Relaxed crystal structures

BeBON (R3m), relaxed in r2SCAN:
{"group": "R3m", "cell": {"a": 2.598, "c": 13.01}, "sites": [["B", "3a", 0, 0, 0], ["O", "3a", 0, 0, 0.1212], ["Be", "3a", 0, 0, 0.5013], ["N", "3a", 0, 0, 0.6321]]}
